Relaxed structures from a DFT study of self-trapped holes (a peroxide at charge +2) in amorphous In-Ga-Zn oxide (In:Ga:Zn = 3:2:1)

They can include metastable forms and reference structures, such as a clean host or a free molecule. Learned potentials proposed many of the starting structures, and made any amorphous part.

A periodic cell (Ga24In36O102Zn12, charge +2), relaxed in r2SCAN:
174
Lattice="13.0706 0 0 0 13.0706 0 0 0 13.0706" pbc="T T T"
Zn 5.873 8.245 0.018
In 2.119 12.706 0.016
Ga 10.958 2.013 0.142
O 7.013 12.296 0.113
O 12.057 9.231 0.225
O 10.356 12.086 0.322
Ga 5.473 11.278 0.379
Zn 8.195 2.524 0.709
In 12.232 11.33 0.718
O 8.739 9.202 0.764
O 6.301 1.796 0.89
O 0.537 3.128 0.888
O 10.292 3.62 0.867
O 3.214 1.335 1.011
O 4.545 4.033 1.101
Zn 0.518 8.305 1.108
O 3.829 11.751 1.114
Ga 7.833 5.827 1.157
Zn 4.506 5.968 1.213
In 10.458 8.039 1.242
O 5.894 9.754 1.352
Ga 13.047 5.18 1.463
O 6.445 6.906 1.519
O 11.513 1.121 1.643
In 2.577 3.426 1.596
O 0.969 12.005 1.616
O 9.64 6.06 1.66
Ga 7.168 0.11 1.782
O 7.76 4.112 1.756
O 1.755 5.367 1.918
In 3.787 9.53 2.038
O 12.294 7.048 2.085
O 8.556 1.254 2.264
Ga 4.09 0.368 2.38
O 8.238 11.646 2.405
In 10.041 12.732 2.393
In 6.003 3.337 2.505
O 4.015 7.395 2.534
O 1.701 8.937 2.549
Ga 10.187 4.416 2.582
In 7.73 9.676 2.563
In 12.8 2.316 2.754
O 11.463 11.138 2.752
O 5.736 12.655 2.831
O 12.096 4.365 2.862
Zn 2.216 6.885 3.006
O 4.673 1.957 3.316
O 9.722 8.614 3.365
Ga 1.25 12.375 3.385
O 1.653 2.95 3.505
O 5.051 4.956 3.593
In 5.9 6.879 3.661
O 2.875 0.065 3.753
O 4.112 10.416 3.887
O 0.073 0.649 3.994
Ga 12.272 6.952 3.957
O 6.643 8.752 4.032
Ga 10.996 9.868 3.98
O 7.856 6.051 4.098
Zn 8.873 1.857 4.164
O 9.857 3.548 4.164
Ga 1.07 9.441 4.264
O 12.422 8.76 4.351
O 9.84 0.143 4.531
O 7.085 2.747 4.525
O 0.867 6.387 4.465
Ga 9.177 7.197 4.63
Zn 1.105 4.425 4.676
O 0.942 11.182 4.73
In 5.629 11.624 4.684
Zn 2.432 1.674 4.762
O 10.8 6.245 4.777
Ga 5.553 1.795 4.941
In 11.833 12.742 5.249
Ga 4.41 4.557 5.254
O 7.482 10.901 5.346
Zn 7.666 4.519 5.373
O 2.141 8.532 5.445
Zn 3.817 9.355 5.448
O 10.845 10.811 5.519
O 2.734 5.13 5.565
O 4.054 2.72 5.656
O 4.963 7.689 5.732
O 5.885 0.293 5.878
O 12.874 3.684 5.915
In 10.879 4.382 5.959
Ga 2.128 6.79 6.099
O 8.635 8.062 6.127
O 5.918 4.942 6.218
In 6.771 9.058 6.156
In 9.092 11.757 6.195
O 11.45 1.439 6.471
O 5.021 10.434 6.526
O 1.712 1.373 6.628
O 8.986 4.597 6.774
O 4.098 7.16 6.833
Ga 0.048 2.175 6.984
O 12.63 12.069 7.066
O 8.854 0.394 7.383
In 1.559 12.15 7.413
In 3.5 2.584 7.645
O 1.115 6.767 7.62
O 11.316 8.258 7.65
In 11.996 10.191 7.719
In 6.831 0.677 7.784
Ga 10.5 1.173 8.012
In 5.367 5.713 7.988
O 9.763 10.607 7.963
O 5.565 2.285 8.099
O 11.366 4.998 8.093
In 9.269 8.506 8.062
Zn 12.246 6.692 8.168
O 7.151 8.968 8.234
Ga 4.815 11.12 8.219
O 3.463 12.381 8.198
O 1.132 9.99 8.301
O 3.732 4.547 8.415
O 12.685 2.024 8.778
In 9.178 4.922 8.844
O 6.214 12.105 8.856
O 9.867 2.587 9.029
In 1.712 8.031 9.09
O 7.068 4.661 9.335
O 1.081 12.654 9.401
O 2.702 2.308 9.463
O 8.987 7.036 9.54
O 4.593 9.715 9.461
O 10.802 0.074 9.581
O 5.377 6.898 9.623
Ga 6.233 3.011 9.659
In 11.833 3.629 9.736
Ga 6.09 8.597 9.651
Zn 9.881 11.271 9.772
O 11.929 10.398 9.932
O 7.234 1.484 9.992
In 2.968 0.4 10.136
O 12.794 7.47 10.115
In 2.959 4.265 10.33
In 0.937 10.779 10.387
In 12.696 0.498 10.533
In 9.222 1.19 10.55
O 2.472 6.396 10.531
O 10.269 4.61 10.639
O 0.64 4.135 10.706
O 2.272 9.072 10.79
O 8.51 12.202 10.885
In 6.418 12.684 10.908
O 9.484 9.586 11.022
O 5.241 3.765 11.055
In 6.202 5.723 11.172
Ga 8.705 7.813 11.232
In 11.502 8.799 11.192
Ga 3.864 10.159 11.204
O 4.705 0.781 11.303
O 6.891 8.244 11.348
O 2.778 11.651 11.316
In 0.52 6.102 11.476
O 1.467 1.106 11.691
O 12.045 2.181 11.706
O 5.515 10.901 11.651
Ga 3.051 7.536 11.998
O 0.105 11.905 12.018
Ga 0.905 2.828 12.126
O 10.26 7.352 12.222
O 2.703 3.519 12.303
O 7.985 5.828 12.335
O 4.669 6.582 12.43
O 9.3 1.695 12.483
In 10.208 5.231 12.538
In 4.633 2.386 12.657
In 8.787 10.995 12.654
O 3.882 9.062 12.816
O 12.277 5.432 12.905
O 1.497 7.262 12.938

A periodic cell (Ga24In36O102Zn12, charge +2), relaxed in HSE06:
174
Lattice="13.0706 0 0 0 13.0706 0 0 0 13.0706" pbc="T T T"
Zn 5.879 8.238 0.004
In 2.134 12.71 0.024
Ga 10.946 2.034 0.142
O 7.018 12.277 0.143
O 12.047 9.23 0.221
O 10.343 12.094 0.334
Ga 5.469 11.275 0.384
Zn 8.168 2.504 0.707
In 12.217 11.334 0.697
O 10.282 3.646 0.846
O 8.754 9.234 0.771
O 6.279 1.793 0.898
O 0.545 3.122 0.884
O 3.217 1.337 1.015
O 4.519 4.027 1.119
Ga 7.83 5.801 1.139
Zn 0.512 8.297 1.095
O 3.833 11.75 1.121
Zn 4.524 5.967 1.201
In 10.443 8.037 1.236
O 5.895 9.748 1.347
Ga 13.036 5.185 1.459
O 6.452 6.889 1.51
In 2.562 3.425 1.6
O 0.948 12.028 1.581
O 11.482 1.156 1.652
O 9.625 6.063 1.656
Ga 7.165 0.091 1.807
O 7.737 4.099 1.753
O 1.742 5.362 1.909
In 3.807 9.516 2.046
O 12.281 7.048 2.078
O 8.546 1.242 2.261
Ga 4.091 0.379 2.388
In 10.04 12.736 2.4
In 5.986 3.337 2.508
O 4.03 7.391 2.536
O 1.72 8.921 2.528
In 7.729 9.685 2.55
O 8.236 11.649 2.459
Ga 10.187 4.42 2.567
In 12.797 2.317 2.745
O 11.451 11.137 2.717
O 12.089 4.355 2.842
O 5.729 12.667 2.855
Zn 2.223 6.873 2.995
O 4.67 1.964 3.329
O 9.737 8.614 3.352
Ga 1.234 12.383 3.351
O 1.636 2.954 3.508
O 5.073 4.964 3.61
In 5.92 6.885 3.646
O 2.853 0.075 3.733
Ga 12.27 6.961 3.949
O 4.151 10.405 3.882
O 0.054 0.645 3.974
O 6.683 8.745 4.026
Ga 11.007 9.876 3.957
Zn 8.877 1.875 4.15
O 7.854 6.062 4.122
O 9.859 3.57 4.155
Ga 1.078 9.431 4.234
O 12.427 8.765 4.324
O 9.858 0.161 4.528
O 7.079 2.748 4.533
O 0.857 6.385 4.462
Ga 9.177 7.214 4.618
Zn 1.089 4.423 4.698
O 0.935 11.168 4.656
In 5.628 11.634 4.7
Zn 2.418 1.67 4.766
O 10.802 6.263 4.78
Ga 5.548 1.807 4.949
In 11.844 12.733 5.246
Ga 4.406 4.565 5.257
Zn 7.652 4.527 5.391
O 2.152 8.526 5.415
Zn 3.832 9.346 5.438
O 7.46 10.924 5.393
O 10.831 10.832 5.48
O 2.731 5.146 5.561
O 4.046 2.727 5.667
O 4.984 7.686 5.741
O 5.859 0.302 5.885
O 12.838 3.665 5.919
In 10.868 4.412 5.95
Ga 2.123 6.801 6.096
O 8.642 8.085 6.113
O 5.9 4.923 6.245
In 6.776 9.066 6.151
In 9.102 11.76 6.176
O 11.469 1.373 6.517
O 5.012 10.434 6.535
O 1.7 1.372 6.638
O 8.993 4.599 6.785
O 4.13 7.162 6.806
Ga 0.036 2.171 7.003
O 12.68 11.998 7.018
O 8.832 0.378 7.376
In 1.561 12.19 7.452
O 1.126 6.793 7.624
In 3.527 2.587 7.655
O 11.328 8.267 7.651
In 6.817 0.659 7.781
In 12.026 10.179 7.756
Ga 10.463 1.155 8.018
In 5.346 5.714 7.992
In 9.283 8.519 8.03
O 9.788 10.61 7.95
O 5.578 2.276 8.108
O 11.367 4.999 8.091
Zn 12.249 6.694 8.167
O 7.162 8.967 8.222
Ga 4.808 11.109 8.227
O 3.451 12.364 8.232
O 1.137 9.983 8.345
O 3.734 4.539 8.436
O 12.71 2.044 8.802
In 9.181 4.932 8.844
O 6.194 12.111 8.862
O 9.868 2.57 9.042
In 1.684 8.033 9.118
O 7.085 4.648 9.345
O 1.071 12.662 9.423
O 2.724 2.297 9.457
O 9.008 7.059 9.516
O 4.613 9.711 9.479
O 10.794 0.074 9.591
O 5.423 6.886 9.62
Ga 6.108 8.593 9.642
Ga 6.25 3.003 9.664
In 11.831 3.631 9.729
Zn 9.873 11.267 9.767
O 11.945 10.375 9.944
O 7.235 1.47 9.995
O 12.792 7.461 10.139
In 2.962 0.403 10.158
In 2.943 4.251 10.331
In 0.942 10.785 10.4
In 12.686 0.5 10.546
O 2.469 6.388 10.533
In 9.213 1.181 10.556
O 10.281 4.622 10.622
O 0.634 4.134 10.718
O 2.279 9.07 10.797
O 8.494 12.202 10.893
In 6.407 12.684 10.905
O 9.505 9.605 11.031
O 5.26 3.751 11.062
In 6.208 5.699 11.167
Ga 8.718 7.846 11.194
In 11.508 8.797 11.204
Ga 3.864 10.159 11.211
O 4.701 0.779 11.313
O 6.914 8.263 11.337
O 2.768 11.648 11.33
In 0.529 6.093 11.484
O 1.467 1.095 11.703
O 12.05 2.172 11.716
O 5.502 10.924 11.659
Ga 3.057 7.533 11.993
O 0.076 11.906 11.999
Ga 0.907 2.818 12.127
O 10.238 7.359 12.216
O 2.71 3.503 12.288
O 7.974 5.786 12.329
O 4.68 6.58 12.414
O 9.299 1.724 12.468
In 10.205 5.241 12.516
In 4.629 2.385 12.663
In 8.791 11.009 12.653
O 3.895 9.054 12.809
O 12.271 5.444 12.902
O 1.504 7.257 12.928

A periodic cell (Ga24In36O102Zn12, charge +1, net moment 1 μB), relaxed in HSE06:
174
Lattice="13.0706 0 0 0 13.0706 0 0 0 13.0706" pbc="T T T"
Ga 10.955 2.064 0.14
O 12.091 9.239 0.242
O 7.022 12.269 0.163
O 10.351 12.062 0.341
Ga 5.467 11.278 0.376
Zn 8.145 2.485 0.688
O 8.766 9.222 0.72
In 12.254 11.35 0.705
O 6.25 1.781 0.886
O 0.627 3.091 0.899
O 10.303 3.66 0.875
O 3.221 1.354 1.002
O 4.51 4.042 1.091
Ga 7.859 5.844 1.082
Zn 0.599 8.28 1.085
O 3.849 11.772 1.123
Zn 4.603 5.983 1.157
In 10.489 8.054 1.244
O 5.897 9.748 1.335
O 6.472 6.905 1.492
O 11.466 1.156 1.639
O 7.684 4.124 1.613
Ga 0.025 5.295 1.568
O 0.929 12.193 1.566
In 2.588 3.43 1.654
O 9.644 6.071 1.671
Ga 7.142 0.082 1.836
In 3.8 9.494 2.02
O 12.344 7.065 2.135
O 1.765 5.359 2.174
O 8.514 1.256 2.266
O 1.708 9.278 2.291
Ga 4.094 0.399 2.37
In 10.036 12.757 2.391
In 5.999 3.356 2.478
O 4.092 7.388 2.524
In 7.745 9.716 2.466
O 8.243 11.67 2.477
Ga 10.241 4.452 2.606
In 12.822 2.272 2.702
O 11.508 11.207 2.739
O 12.14 4.33 2.858
O 5.71 12.683 2.919
O 4.643 2.009 3.294
O 9.849 8.62 3.288
Zn 2.585 6.582 3.422
Ga 1.248 12.365 3.354
O 1.629 2.903 3.544
O 5.058 4.968 3.548
O 2.891 0.039 3.742
In 5.938 6.906 3.694
Ga 11.048 9.904 3.931
O 4.287 10.14 3.932
O 0.052 0.614 3.985
Ga 12.123 7.021 4.006
O 7.155 8.557 3.985
Ga 1.145 9.44 4.044
O 9.904 3.53 4.142
Zn 8.846 1.902 4.156
O 7.778 5.949 4.186
O 12.487 8.809 4.306
O 9.817 0.172 4.523
Ga 8.985 7.291 4.543
O 7.029 2.756 4.556
Zn 0.914 4.356 4.63
O 10.608 6.259 4.668
O 1.078 11.12 4.661
Zn 2.332 1.588 4.811
In 5.475 11.609 4.766
Ga 5.496 1.796 4.914
O 0.403 6.197 4.86
O 2.219 8.174 4.876
Ga 4.35 4.526 5.151
O 2.759 5.428 5.211
In 11.794 12.74 5.244
O 10.779 10.836 5.445
O 7.348 10.946 5.44
Zn 3.891 8.988 5.487
O 3.946 2.726 5.629
Zn 7.51 4.549 5.56
O 5.27 7.572 5.8
O 5.726 0.311 5.907
In 10.825 4.469 5.929
O 12.77 3.589 5.954
Ga 1.729 6.785 6.078
O 8.674 8.087 6.15
In 6.798 9.036 6.136
In 9.052 11.734 6.157
O 5.688 4.844 6.344
O 4.891 10.351 6.543
O 1.602 1.246 6.611
O 11.424 1.304 6.57
O 8.961 4.534 6.829
Ga 13.066 2.107 7.022
O 12.68 11.938 6.959
O 8.775 0.357 7.368
O 3.067 7.54 7.375
In 1.55 12.21 7.406
In 4.811 6.247 7.572
In 3.698 2.752 7.659
O 0.903 6.697 7.704
O 11.304 8.276 7.678
In 6.768 0.634 7.771
In 12.028 10.172 7.774
O 9.8 10.637 7.939
Ga 10.385 1.124 8.035
O 5.701 2.359 8.085
O 11.341 4.996 8.097
In 9.264 8.545 8.068
O 7.197 9.106 8.232
Ga 4.766 11.062 8.219
O 3.427 12.33 8.235
O 3.595 4.707 8.326
O 1.113 9.947 8.341
Zn 12.083 6.721 8.396
O 12.762 2.027 8.837
In 9.229 4.926 8.883
O 6.135 12.101 8.856
O 9.884 2.552 9.087
In 1.802 8.029 9.061
O 2.83 2.325 9.393
O 5.539 6.871 9.369
O 1.056 12.646 9.398
O 9.056 7.059 9.537
O 4.602 9.674 9.488
O 10.779 0.061 9.606
Ga 6.14 8.598 9.601
Ga 6.336 3.021 9.687
In 11.867 3.608 9.729
O 7.357 4.526 9.671
Zn 9.876 11.249 9.769
O 7.218 1.421 10.02
O 11.93 10.392 9.958
In 2.959 0.41 10.101
O 12.774 7.464 10.196
In 2.981 4.286 10.291
In 0.946 10.773 10.381
In 12.692 0.497 10.543
O 2.486 6.406 10.517
In 9.198 1.158 10.578
O 0.658 4.14 10.711
O 10.415 4.679 10.654
O 2.259 9.062 10.814
O 8.478 12.179 10.886
In 6.38 12.672 10.897
O 5.196 3.779 10.972
In 6.239 5.737 11.022
O 9.489 9.561 11.032
In 11.506 8.819 11.232
Ga 3.856 10.145 11.208
O 4.674 0.769 11.316
Ga 8.721 7.748 11.257
O 6.894 8.219 11.288
O 2.777 11.648 11.31
In 0.546 6.085 11.492
O 1.497 1.113 11.65
O 12.079 2.172 11.736
O 5.502 10.911 11.657
Ga 3.077 7.513 11.986
O 0.095 11.912 11.991
Ga 0.945 2.831 12.128
O 2.725 3.536 12.256
O 8.043 5.951 12.275
O 4.729 6.567 12.337
O 10.315 7.359 12.257
O 9.311 1.729 12.477
In 4.607 2.414 12.623
In 10.295 5.25 12.556
In 8.803 10.994 12.621
O 3.92 9.029 12.795
O 12.359 5.43 12.98
O 1.573 7.152 12.976
Zn 5.9 8.234 13.04
In 2.157 12.736 13.063
